Relaxed structures from a DFT study of O at the Σ5 (310)[001] symmetric tilt grain boundary in bcc Mo

They can include metastable forms and reference structures, such as a clean host or a free molecule. Learned potentials proposed many of the starting structures, and made any amorphous part.

A periodic cell (Mo130O), relaxed in r2SCAN with the first 15 atoms held:
131
Lattice="7.8769 4.9818 0 -7.8769 4.9818 0 0 0 26.3914" pbc="T T T"
Mo -4.726 4.444 0
Mo -1.575 4.444 0
Mo 1.575 4.444 0
Mo 4.726 4.444 0
Mo 0 9.426 0
Mo -1.998 1.502 1.194
Mo 1.153 1.502 1.194
Mo -3.573 6.484 1.194
Mo -0.422 6.484 1.194
Mo 2.728 6.484 1.194
Mo -1.153 1.502 25.198
Mo 1.998 1.502 25.198
Mo -2.728 6.484 25.198
Mo 0.422 6.484 25.198
Mo 3.573 6.484 25.198
Mo -3.465 3.497 2.105
Mo -0.314 3.498 2.104
Mo 2.836 3.497 2.105
Mo -1.89 8.479 2.105
Mo 1.261 8.479 2.104
Mo -0.332 0.486 3.102
Mo -5.058 5.469 3.103
Mo -1.907 5.468 3.103
Mo 1.243 5.468 3.103
Mo 4.393 5.467 3.102
Mo -1.896 2.496 4.104
Mo 1.254 2.496 4.105
Mo -3.472 7.478 4.106
Mo -0.321 7.479 4.105
Mo 2.83 7.479 4.106
Mo -6.62 4.481 5.088
Mo -3.469 4.481 5.086
Mo -0.319 4.481 5.085
Mo 2.831 4.481 5.085
Mo 5.981 4.481 5.086
Mo -0.319 1.49 6.077
Mo -5.045 6.474 6.079
Mo -1.894 6.472 6.076
Mo 1.256 6.471 6.076
Mo 4.407 6.47 6.072
Mo -5.044 3.492 7.08
Mo -1.892 3.491 7.079
Mo 1.258 3.49 7.085
Mo 4.409 3.49 7.083
Mo -0.316 8.472 7.083
Mo -6.616 5.484 8.08
Mo -3.465 5.481 8.073
Mo -0.314 5.481 8.073
Mo 2.836 5.479 8.069
Mo 5.989 5.481 8.072
Mo -3.458 2.48 9.039
Mo 1.264 7.467 9.05
Mo -0.305 2.482 9.052
Mo 2.838 2.486 9.065
Mo -1.886 7.468 9.052
Mo -1.891 4.493 10.05
Mo -5.046 4.491 10.056
Mo 1.26 4.493 10.065
Mo 4.41 4.49 10.062
Mo -0.32 9.476 10.063
Mo -1.869 1.483 11.045
Mo -3.432 6.465 11.043
Mo -0.298 6.473 11.049
Mo 2.853 6.464 11.03
Mo 1.288 1.483 11.078
Mo -3.528 3.434 11.946
Mo -0.411 3.495 11.962
Mo 2.741 3.502 11.989
Mo -1.99 8.467 11.983
Mo 1.176 8.451 11.97
Mo -0.039 0.531 13.132
Mo -4.656 5.44 13.099
Mo -1.552 5.55 13.167
Mo 1.583 5.62 13.167
Mo 4.718 5.573 13.168
Mo 3.573 3.558 14.347
Mo -2.786 3.517 14.399
Mo 0.314 3.615 14.372
Mo -1.171 8.497 14.402
Mo 1.968 8.47 14.375
Mo 1.808 1.659 14.747
Mo -1.298 1.533 15.267
Mo -2.848 6.503 15.262
Mo 0.297 6.519 15.327
Mo 3.451 6.497 15.31
Mo -4.405 4.518 16.294
Mo -1.276 4.534 16.325
Mo 1.887 4.547 16.278
Mo 5.047 4.52 16.314
Mo 0.311 9.515 16.291
O -6.002 6.114 16.655
Mo -2.842 2.507 17.305
Mo 0.3 2.513 17.282
Mo 3.467 2.512 17.278
Mo -1.267 7.492 17.307
Mo 1.885 7.479 17.325
Mo -2.838 5.49 18.308
Mo 0.312 5.491 18.3
Mo 3.464 5.49 18.297
Mo 6.611 5.493 18.306
Mo -5.984 5.401 18.534
Mo -4.399 3.482 19.317
Mo -1.256 3.497 19.285
Mo 1.889 3.5 19.296
Mo 5.034 3.496 19.284
Mo 0.303 8.467 19.317
Mo 0.309 1.5 20.319
Mo -4.403 6.48 20.32
Mo -1.266 6.472 20.301
Mo 1.891 6.467 20.307
Mo 5.046 6.471 20.301
Mo -2.827 4.482 21.308
Mo 0.319 4.485 21.298
Mo 3.471 4.483 21.295
Mo 6.617 4.484 21.308
Mo -5.982 4.455 21.367
Mo -1.257 2.5 22.282
Mo 1.896 2.498 22.287
Mo -2.827 7.483 22.284
Mo 0.32 7.474 22.288
Mo 3.474 7.474 22.288
Mo 0.33 0.487 23.292
Mo -4.392 5.469 23.294
Mo -1.244 5.468 23.288
Mo 1.907 5.468 23.286
Mo 5.056 5.468 23.287
Mo -2.835 3.495 24.288
Mo 0.314 3.498 24.286
Mo 3.466 3.499 24.286
Mo -1.264 8.478 24.287
Mo 1.887 8.472 24.311

A periodic cell (Mo130O), relaxed in r2SCAN with the first 15 atoms held:
131
Lattice="7.8769 4.9818 0 -7.8769 4.9818 0 0 0 26.3914" pbc="T T T"
Mo -4.726 4.444 0
Mo -1.575 4.444 0
Mo 1.575 4.444 0
Mo 4.726 4.444 0
Mo 0 9.426 0
Mo -1.998 1.502 1.194
Mo 1.153 1.502 1.194
Mo -3.573 6.484 1.194
Mo -0.422 6.484 1.194
Mo 2.728 6.484 1.194
Mo -1.153 1.502 25.198
Mo 1.998 1.502 25.198
Mo -2.728 6.484 25.198
Mo 0.422 6.484 25.198
Mo 3.573 6.484 25.198
Mo -3.475 3.485 2.108
Mo -0.326 3.484 2.108
Mo 2.824 3.483 2.107
Mo -1.901 8.464 2.104
Mo 1.252 8.466 2.107
Mo -0.344 0.465 3.103
Mo -5.069 5.444 3.104
Mo -1.918 5.444 3.103
Mo 1.231 5.446 3.103
Mo 4.381 5.447 3.1
Mo -1.912 2.464 4.113
Mo 1.238 2.465 4.112
Mo -3.487 7.445 4.109
Mo -0.336 7.444 4.108
Mo 2.815 7.446 4.109
Mo -6.639 4.441 5.092
Mo -3.489 4.444 5.097
Mo -0.338 4.441 5.095
Mo 2.813 4.44 5.09
Mo 5.965 4.436 5.082
Mo -0.342 1.439 6.089
Mo -5.071 6.423 6.088
Mo -1.919 6.422 6.084
Mo 1.229 6.421 6.084
Mo 4.383 6.423 6.079
Mo -5.071 3.431 7.087
Mo -1.923 3.432 7.091
Mo 1.226 3.434 7.095
Mo 4.382 3.426 7.082
Mo -0.341 8.405 7.084
Mo 5.962 5.4 8.041
Mo -6.632 5.418 8.083
Mo -3.483 5.417 8.098
Mo -0.349 5.405 8.099
Mo 2.794 5.413 8.063
Mo -3.514 2.427 9.051
Mo -0.373 2.415 9.051
Mo 2.82 2.418 9.067
Mo -1.909 7.38 9.073
Mo 1.231 7.384 9.066
Mo 4.388 4.403 10.034
Mo -0.323 9.371 10.049
Mo -5.078 4.425 10.061
Mo -1.935 4.393 10.112
Mo 1.192 4.388 10.081
Mo -1.939 1.32 10.951
Mo 1.254 1.413 11.044
Mo 2.815 6.358 11.014
Mo -3.467 6.386 11.084
Mo -0.32 6.374 11.081
O 1.011 3.303 11.892
Mo 2.979 3.504 12.024
Mo -1.912 8.41 12
Mo 1.167 8.404 12.004
Mo -3.721 3.398 12.069
Mo -0.928 3.028 12.39
Mo -4.72 5.554 13.23
Mo -1.542 5.632 13.223
Mo 4.844 5.637 13.208
Mo 0.056 0.516 13.253
Mo 1.784 5.815 13.372
Mo -2.771 3.591 14.429
Mo 0.424 3.63 14.418
Mo 3.599 3.574 14.404
Mo -1.177 8.526 14.416
Mo 1.964 8.553 14.443
Mo -1.245 1.586 15.297
Mo 1.897 1.588 15.309
Mo -2.821 6.548 15.334
Mo 3.496 6.569 15.333
Mo 0.332 6.571 15.352
Mo -4.384 4.584 16.35
Mo -1.218 4.573 16.321
Mo 1.927 4.573 16.33
Mo 5.081 4.585 16.333
Mo 0.336 9.567 16.344
Mo -2.802 2.563 17.334
Mo 0.346 2.565 17.316
Mo 3.493 2.563 17.333
Mo -1.237 7.533 17.339
Mo 1.919 7.542 17.346
Mo 0.343 5.547 18.323
Mo 6.645 5.549 18.311
Mo -5.96 5.551 18.309
Mo -2.81 5.551 18.325
Mo 3.496 5.552 18.316
Mo -4.385 3.548 19.315
Mo -1.235 3.548 19.299
Mo 1.916 3.547 19.306
Mo 5.066 3.55 19.308
Mo 0.339 8.53 19.313
Mo 0.335 1.543 20.308
Mo -4.389 6.524 20.311
Mo -1.24 6.522 20.315
Mo 1.911 6.521 20.316
Mo 5.062 6.523 20.313
Mo -5.966 4.526 21.3
Mo -2.814 4.522 21.305
Mo 0.338 4.523 21.304
Mo 3.487 4.523 21.302
Mo 6.637 4.524 21.301
Mo -1.241 2.531 22.284
Mo 1.909 2.531 22.286
Mo -2.817 7.513 22.285
Mo 0.334 7.513 22.288
Mo 3.486 7.512 22.287
Mo 0.338 0.512 23.286
Mo -4.388 5.493 23.286
Mo -1.236 5.493 23.288
Mo 1.915 5.493 23.288
Mo 5.066 5.493 23.288
Mo -2.834 3.51 24.285
Mo 0.317 3.511 24.286
Mo 3.467 3.511 24.286
Mo -1.258 8.493 24.287
Mo 1.892 8.494 24.285

A periodic cell (Mo130O), relaxed in r2SCAN with the first 15 atoms held:
131
Lattice="7.8769 4.9818 0 -7.8769 4.9818 0 0 0 26.3914" pbc="T T T"
Mo -4.726 4.444 0
Mo -1.575 4.444 0
Mo 1.575 4.444 0
Mo 4.726 4.444 0
Mo 0 9.426 0
Mo -1.998 1.502 1.194
Mo 1.153 1.502 1.194
Mo -3.573 6.484 1.194
Mo -0.422 6.484 1.194
Mo 2.728 6.484 1.194
Mo -1.153 1.502 25.198
Mo 1.998 1.502 25.198
Mo -2.728 6.484 25.198
Mo 0.422 6.484 25.198
Mo 3.573 6.484 25.198
Mo -3.467 3.503 2.108
Mo -0.316 3.504 2.105
Mo 2.835 3.503 2.106
Mo -1.891 8.486 2.106
Mo 1.26 8.486 2.104
Mo -0.337 0.5 3.102
Mo -5.063 5.48 3.101
Mo -1.912 5.48 3.102
Mo 1.239 5.479 3.101
Mo 4.39 5.48 3.102
Mo -1.903 2.513 4.104
Mo 1.247 2.513 4.105
Mo -3.479 7.494 4.104
Mo -0.328 7.495 4.102
Mo 2.823 7.496 4.105
Mo -6.627 4.501 5.086
Mo -3.476 4.501 5.088
Mo -0.327 4.502 5.086
Mo 2.825 4.503 5.085
Mo 5.977 4.503 5.086
Mo -0.327 1.516 6.078
Mo -5.055 6.495 6.071
Mo -1.903 6.495 6.075
Mo 1.248 6.498 6.077
Mo 4.398 6.497 6.075
Mo -5.054 3.519 7.083
Mo -1.905 3.518 7.08
Mo 1.246 3.519 7.081
Mo 4.399 3.518 7.073
Mo -0.327 8.5 7.08
Mo -6.628 5.512 8.071
Mo -3.476 5.517 8.073
Mo -0.325 5.514 8.072
Mo 2.829 5.518 8.067
Mo 5.975 5.514 8.077
Mo 2.827 2.522 9.039
Mo -1.898 7.5 9.047
Mo -3.479 2.526 9.052
Mo -0.328 2.524 9.059
Mo 1.249 7.502 9.059
Mo 1.246 4.538 10.047
Mo 4.411 4.539 10.034
Mo -5.061 4.536 10.065
Mo -1.918 4.537 10.056
Mo -0.323 9.513 10.055
Mo 1.266 1.537 11.05
Mo -1.887 1.528 11.061
Mo -3.462 6.507 11.053
Mo -0.314 6.508 11.06
Mo 2.832 6.509 11.059
Mo 2.825 3.557 11.902
Mo -3.576 3.514 11.98
Mo -0.435 3.558 11.961
Mo -1.957 8.493 11.961
Mo 1.191 8.479 11.982
Mo -0.052 0.512 13.135
Mo 4.736 5.544 13.166
Mo -4.784 5.638 13.165
Mo -1.645 5.585 13.173
Mo 1.571 5.559 13.187
Mo 0.998 2.929 13.787
Mo 3.676 3.448 14.334
Mo -2.809 3.506 14.364
Mo -1.182 8.471 14.403
Mo 2.007 8.462 14.387
Mo -1.252 1.508 15.299
Mo 3.455 6.426 15.299
Mo 0.295 6.492 15.258
Mo -2.825 6.438 15.354
Mo 1.994 1.301 15.454
O 0.142 3.247 15.607
Mo 1.877 4.456 16.216
Mo -4.386 4.44 16.348
Mo -1.287 4.518 16.285
Mo 5.053 4.493 16.312
Mo 0.316 9.426 16.333
Mo -2.831 2.449 17.339
Mo 3.487 2.466 17.338
Mo -1.248 7.449 17.328
Mo 1.898 7.419 17.312
Mo 0.333 2.404 17.461
Mo -2.819 5.455 18.326
Mo 0.324 5.464 18.297
Mo 3.463 5.451 18.288
Mo 6.616 5.454 18.317
Mo -5.966 5.432 18.366
Mo -4.393 3.452 19.311
Mo -1.244 3.467 19.302
Mo 1.908 3.472 19.304
Mo 5.047 3.468 19.305
Mo 0.327 8.44 19.308
Mo 0.326 1.454 20.343
Mo -1.249 6.449 20.312
Mo 1.903 6.45 20.302
Mo 5.05 6.448 20.319
Mo -4.397 6.454 20.32
Mo -5.971 4.453 21.317
Mo -2.822 4.464 21.308
Mo 0.331 4.462 21.301
Mo 3.48 4.467 21.299
Mo 6.629 4.459 21.302
Mo -1.246 2.482 22.287
Mo 1.908 2.482 22.288
Mo -2.82 7.463 22.287
Mo 0.331 7.46 22.285
Mo 3.481 7.46 22.287
Mo 0.339 0.475 23.298
Mo -4.386 5.457 23.291
Mo -1.238 5.458 23.29
Mo 1.912 5.459 23.287
Mo 5.062 5.457 23.292
Mo -2.831 3.49 24.29
Mo 0.318 3.492 24.288
Mo 3.468 3.49 24.287
Mo -1.258 8.473 24.288
Mo 1.894 8.472 24.291

A periodic cell (Mo130O), relaxed in r2SCAN with the first 15 atoms held:
131
Lattice="7.8769 4.9818 0 -7.8769 4.9818 0 0 0 26.3914" pbc="T T T"
Mo -4.726 4.444 0
Mo -1.575 4.444 0
Mo 1.575 4.444 0
Mo 4.726 4.444 0
Mo 0 9.426 0
Mo -1.998 1.502 1.194
Mo 1.153 1.502 1.194
Mo -3.573 6.484 1.194
Mo -0.422 6.484 1.194
Mo 2.728 6.484 1.194
Mo -1.153 1.502 25.198
Mo 1.998 1.502 25.198
Mo -2.728 6.484 25.198
Mo 0.422 6.484 25.198
Mo 3.573 6.484 25.198
Mo -3.472 3.501 2.113
Mo -0.324 3.498 2.104
Mo 2.829 3.498 2.105
Mo -1.896 8.48 2.108
Mo 1.255 8.481 2.106
Mo -0.346 0.492 3.105
Mo -5.068 5.47 3.109
Mo -1.916 5.473 3.109
Mo 1.232 5.473 3.101
Mo 4.383 5.471 3.1
Mo -1.911 2.504 4.112
Mo 1.239 2.5 4.104
Mo -3.487 7.481 4.107
Mo -0.337 7.485 4.108
Mo 2.815 7.484 4.111
Mo -6.631 4.479 5.083
Mo -3.489 4.488 5.103
Mo -0.344 4.483 5.082
Mo 2.816 4.492 5.081
Mo 5.973 4.481 5.085
Mo -0.331 1.48 6.088
Mo -5.069 6.481 6.084
Mo -1.923 6.462 6.094
Mo 1.228 6.476 6.077
Mo 4.394 6.478 6.076
Mo -5.07 3.495 7.093
Mo -1.92 3.495 7.102
Mo 1.217 3.513 7.059
Mo 4.4 3.504 7.069
Mo -0.338 8.47 7.094
Mo -6.686 5.454 8.039
Mo -3.484 5.466 8.112
Mo -0.355 5.47 8.088
Mo 2.814 5.535 8.058
Mo 5.969 5.478 8.086
Mo 2.793 2.742 8.949
Mo -3.462 2.429 9.077
Mo -0.322 2.46 9.069
Mo 1.217 7.398 9.079
Mo -1.891 7.458 9.072
O -4.808 6.001 9.8
Mo -1.89 4.432 10.116
Mo 1.226 4.478 10.087
Mo 4.41 4.463 10.096
Mo -0.325 9.429 10.09
Mo -5.099 4.118 10.182
Mo 1.271 1.413 11.046
Mo -1.86 1.425 11.086
Mo 2.862 6.332 11.119
Mo -0.314 6.405 11.098
Mo -3.393 6.411 11.198
Mo -0.38 3.404 12.022
Mo 2.718 3.434 12.046
Mo -1.974 8.445 12.017
Mo -3.534 3.392 12.053
Mo 1.125 8.376 12.06
Mo 0.065 0.56 13.205
Mo -1.542 5.474 13.226
Mo 1.615 5.468 13.216
Mo 4.786 5.489 13.238
Mo -4.676 5.475 13.253
Mo -2.72 3.452 14.443
Mo 0.423 3.459 14.423
Mo 3.582 3.459 14.406
Mo -1.145 8.442 14.408
Mo 2.006 8.441 14.432
Mo -1.231 1.47 15.329
Mo 1.915 1.471 15.327
Mo 3.493 6.447 15.324
Mo -2.809 6.452 15.323
Mo 0.335 6.455 15.32
Mo -4.372 4.48 16.334
Mo -1.221 4.483 16.334
Mo 1.929 4.483 16.326
Mo 5.081 4.479 16.322
Mo 0.349 9.463 16.324
Mo -2.806 2.47 17.337
Mo 0.344 2.473 17.335
Mo 3.498 2.474 17.33
Mo -1.229 7.456 17.329
Mo 1.919 7.453 17.331
Mo -5.958 5.47 18.313
Mo -2.806 5.473 18.313
Mo 0.343 5.473 18.314
Mo 3.495 5.471 18.312
Mo 6.645 5.47 18.313
Mo -4.385 3.481 19.306
Mo -1.234 3.481 19.306
Mo 1.917 3.481 19.304
Mo 5.067 3.481 19.303
Mo 0.341 8.463 19.302
Mo 0.339 1.482 20.312
Mo -4.388 6.464 20.311
Mo -1.237 6.465 20.31
Mo 1.914 6.464 20.311
Mo 5.065 6.464 20.312
Mo -5.963 4.475 21.302
Mo -2.812 4.475 21.303
Mo 0.339 4.474 21.302
Mo 3.49 4.474 21.301
Mo 6.64 4.475 21.302
Mo -1.24 2.491 22.284
Mo 1.912 2.492 22.284
Mo -2.815 7.474 22.284
Mo 0.336 7.473 22.283
Mo 3.486 7.473 22.284
Mo 0.341 0.483 23.288
Mo -4.386 5.465 23.287
Mo -1.235 5.465 23.287
Mo 1.915 5.465 23.287
Mo 5.067 5.466 23.288
Mo -2.831 3.496 24.288
Mo 0.319 3.495 24.287
Mo 3.471 3.495 24.286
Mo -1.256 8.477 24.286
Mo 1.896 8.477 24.287

A periodic cell (Mo130O), relaxed in r2SCAN with the first 15 atoms held:
131
Lattice="7.8769 4.9818 0 -7.8769 4.9818 0 0 0 26.3914" pbc="T T T"
Mo -4.726 4.444 0
Mo -1.575 4.444 0
Mo 1.575 4.444 0
Mo 4.726 4.444 0
Mo 0 9.426 0
Mo -1.998 1.502 1.194
Mo 1.153 1.502 1.194
Mo -3.573 6.484 1.194
Mo -0.422 6.484 1.194
Mo 2.728 6.484 1.194
Mo -1.153 1.502 25.198
Mo 1.998 1.502 25.198
Mo -2.728 6.484 25.198
Mo 0.422 6.484 25.198
Mo 3.573 6.484 25.198
Mo -3.478 3.508 2.109
Mo -0.326 3.508 2.107
Mo 2.824 3.508 2.109
Mo -1.902 8.49 2.107
Mo 1.249 8.489 2.107
Mo -0.352 0.506 3.105
Mo -5.078 5.488 3.104
Mo -1.927 5.487 3.104
Mo 1.223 5.487 3.104
Mo 4.374 5.487 3.103
Mo -1.926 2.523 4.104
Mo 1.224 2.524 4.107
Mo -3.502 7.504 4.107
Mo -0.351 7.504 4.107
Mo 2.8 7.505 4.108
Mo -6.657 4.515 5.087
Mo -3.505 4.515 5.091
Mo -0.355 4.515 5.09
Mo 2.796 4.514 5.09
Mo 5.946 4.515 5.087
Mo -0.361 1.53 6.08
Mo -5.089 6.511 6.078
Mo -1.938 6.514 6.079
Mo 1.212 6.513 6.078
Mo 4.364 6.509 6.074
Mo -5.096 3.538 7.082
Mo -1.944 3.538 7.078
Mo 1.207 3.538 7.084
Mo 4.353 3.535 7.084
Mo -0.372 8.517 7.083
Mo -6.673 5.539 8.077
Mo -3.527 5.537 8.083
Mo -0.377 5.535 8.077
Mo 2.771 5.541 8.076
Mo 5.925 5.536 8.07
Mo -3.537 2.547 9.045
Mo -0.376 2.543 9.058
Mo 2.771 2.548 9.054
Mo -1.96 7.529 9.064
Mo 1.186 7.533 9.062
Mo -0.397 9.535 10.048
Mo -5.121 4.566 10.055
Mo -1.959 4.563 10.05
Mo 1.189 4.566 10.062
Mo 4.323 4.558 10.052
Mo -1.951 1.572 11.046
Mo 1.188 1.558 11.08
Mo -3.531 6.536 11.081
Mo -0.377 6.559 11.07
Mo 2.768 6.551 11.052
Mo 2.678 3.531 11.984
Mo -3.589 3.551 11.956
Mo -0.424 3.555 11.964
Mo -2.081 8.556 11.965
Mo 1.126 8.584 11.989
Mo -0.36 0.676 13.002
Mo -1.691 5.518 13.138
Mo 4.464 5.674 13.053
Mo -4.788 5.503 13.176
Mo 1.454 5.604 13.156
Mo -0.699 7.891 13.932
Mo 3.597 3.44 14.348
Mo 2.159 8.32 14.329
Mo -2.688 3.417 14.373
Mo 0.456 3.434 14.357
O 6.822 4.625 14.895
Mo 1.936 1.414 15.325
Mo -2.808 6.391 15.34
Mo -1.223 1.573 15.414
Mo 0.408 6.299 15.44
Mo 3.522 6.366 15.367
Mo -4.346 4.436 16.31
Mo -1.21 4.438 16.338
Mo 1.982 4.394 16.327
Mo 5.142 4.383 16.262
Mo 0.422 9.344 16.318
Mo -2.782 2.433 17.348
Mo 0.383 2.419 17.333
Mo 3.534 2.419 17.312
Mo -1.2 7.383 17.334
Mo 1.973 7.403 17.351
Mo -5.918 5.425 18.322
Mo -2.779 5.429 18.322
Mo 0.385 5.411 18.349
Mo 3.54 5.405 18.315
Mo 6.682 5.422 18.317
Mo -4.355 3.446 19.308
Mo -1.201 3.443 19.31
Mo 1.956 3.441 19.308
Mo 5.104 3.445 19.294
Mo 0.376 8.423 19.303
Mo 0.368 1.451 20.311
Mo -4.361 6.439 20.31
Mo -1.209 6.433 20.306
Mo 1.947 6.434 20.318
Mo 5.096 6.431 20.312
Mo -5.94 4.45 21.301
Mo 0.361 4.446 21.311
Mo 6.664 4.447 21.299
Mo -2.79 4.45 21.305
Mo 3.511 4.452 21.299
Mo -1.219 2.469 22.284
Mo 1.933 2.469 22.285
Mo -2.794 7.454 22.28
Mo 0.358 7.452 22.284
Mo 3.508 7.453 22.284
Mo 0.355 0.469 23.29
Mo -4.371 5.451 23.291
Mo -1.22 5.452 23.29
Mo 1.931 5.451 23.293
Mo 5.082 5.453 23.291
Mo -2.821 3.487 24.288
Mo 0.331 3.486 24.289
Mo 3.482 3.487 24.285
Mo -1.244 8.47 24.285
Mo 1.905 8.469 24.288

A periodic cell (Mo130O), relaxed in r2SCAN with the first 15 atoms held:
131
Lattice="7.8769 4.9818 0 -7.8769 4.9818 0 0 0 26.3914" pbc="T T T"
Mo -4.726 4.444 0
Mo -1.575 4.444 0
Mo 1.575 4.444 0
Mo 4.726 4.444 0
Mo 0 9.426 0
Mo -1.998 1.502 1.194
Mo 1.153 1.502 1.194
Mo -3.573 6.484 1.194
Mo -0.422 6.484 1.194
Mo 2.728 6.484 1.194
Mo -1.153 1.502 25.198
Mo 1.998 1.502 25.198
Mo -2.728 6.484 25.198
Mo 0.422 6.484 25.198
Mo 3.573 6.484 25.198
Mo -3.466 3.49 2.104
Mo -0.316 3.49 2.104
Mo 2.835 3.491 2.106
Mo -1.891 8.472 2.103
Mo 1.259 8.473 2.103
Mo -0.334 0.475 3.101
Mo -5.06 5.457 3.101
Mo -1.908 5.457 3.101
Mo 1.242 5.457 3.1
Mo 4.393 5.457 3.1
Mo -1.898 2.482 4.107
Mo 1.252 2.482 4.104
Mo -3.475 7.465 4.104
Mo -0.325 7.463 4.107
Mo 2.827 7.463 4.103
Mo -6.624 4.464 5.084
Mo -3.471 4.463 5.083
Mo -0.321 4.462 5.086
Mo 2.827 4.463 5.087
Mo 5.978 4.462 5.083
Mo -0.324 1.468 6.076
Mo -5.049 6.45 6.074
Mo -1.895 6.45 6.077
Mo 1.253 6.449 6.076
Mo 4.404 6.45 6.075
Mo -5.047 3.46 7.069
Mo -1.894 3.465 7.082
Mo 1.255 3.467 7.085
Mo 4.405 3.466 7.083
Mo -0.322 8.447 7.086
Mo -6.621 5.449 8.07
Mo -3.468 5.446 8.066
Mo -0.316 5.453 8.075
Mo 2.832 5.45 8.076
Mo 5.985 5.45 8.066
Mo -3.464 2.449 9.046
Mo 2.837 2.446 9.048
Mo -0.307 2.45 9.06
Mo -1.889 7.439 9.052
Mo 1.255 7.428 9.057
Mo -5.058 4.432 10.017
Mo -1.884 4.459 10.057
Mo 1.265 4.452 10.082
Mo 4.402 4.462 10.069
Mo -0.331 9.436 10.068
Mo 1.281 1.442 11.048
Mo -1.86 1.453 11.031
Mo -3.44 6.411 11.01
Mo -0.308 6.424 11.065
Mo 2.843 6.433 11.054
Mo -3.516 3.404 11.96
Mo -0.385 3.442 12.009
Mo 2.781 3.476 11.957
Mo -1.991 8.444 11.988
Mo 1.149 8.391 11.985
Mo -4.865 5.335 12.902
Mo -0.033 0.532 13.194
Mo -1.553 5.491 13.184
Mo 1.57 5.536 13.195
Mo 4.734 5.6 13.172
O -4.45 6.804 14.109
Mo -2.757 3.506 14.408
Mo 0.392 3.497 14.42
Mo 3.549 3.756 14.44
Mo -1.192 8.479 14.387
Mo 1.938 8.48 14.431
Mo -1.264 1.508 15.311
Mo -2.844 6.483 15.342
Mo 0.29 6.49 15.316
Mo 3.449 6.555 15.344
Mo 1.872 1.474 15.385
Mo -1.251 4.507 16.325
Mo 1.884 4.535 16.344
Mo 5.059 4.534 16.34
Mo 0.311 9.495 16.333
Mo -4.401 4.489 16.375
Mo -2.831 2.515 17.342
Mo -1.258 7.483 17.336
Mo 1.877 7.496 17.348
Mo 0.307 2.511 17.354
Mo 3.468 2.53 17.363
Mo -5.988 5.51 18.329
Mo -2.831 5.512 18.32
Mo 0.313 5.511 18.319
Mo 3.466 5.518 18.323
Mo 6.624 5.512 18.325
Mo -4.408 3.515 19.319
Mo -1.255 3.52 19.316
Mo 1.893 3.516 19.313
Mo 5.047 3.518 19.315
Mo 0.314 8.499 19.314
Mo 0.316 1.514 20.32
Mo -4.407 6.495 20.318
Mo -1.254 6.498 20.319
Mo 1.894 6.494 20.32
Mo 5.046 6.496 20.317
Mo -5.98 4.498 21.308
Mo -2.828 4.5 21.306
Mo 0.322 4.5 21.307
Mo 3.474 4.5 21.308
Mo 6.624 4.5 21.308
Mo -1.252 2.511 22.291
Mo 1.9 2.512 22.289
Mo -2.827 7.493 22.29
Mo 0.323 7.493 22.289
Mo 3.474 7.493 22.291
Mo 0.332 0.496 23.292
Mo -4.393 5.48 23.291
Mo -1.242 5.479 23.291
Mo 1.908 5.48 23.292
Mo 5.059 5.479 23.29
Mo -2.838 3.504 24.289
Mo 0.313 3.502 24.29
Mo 3.464 3.503 24.289
Mo -1.263 8.485 24.29
Mo 1.888 8.486 24.29
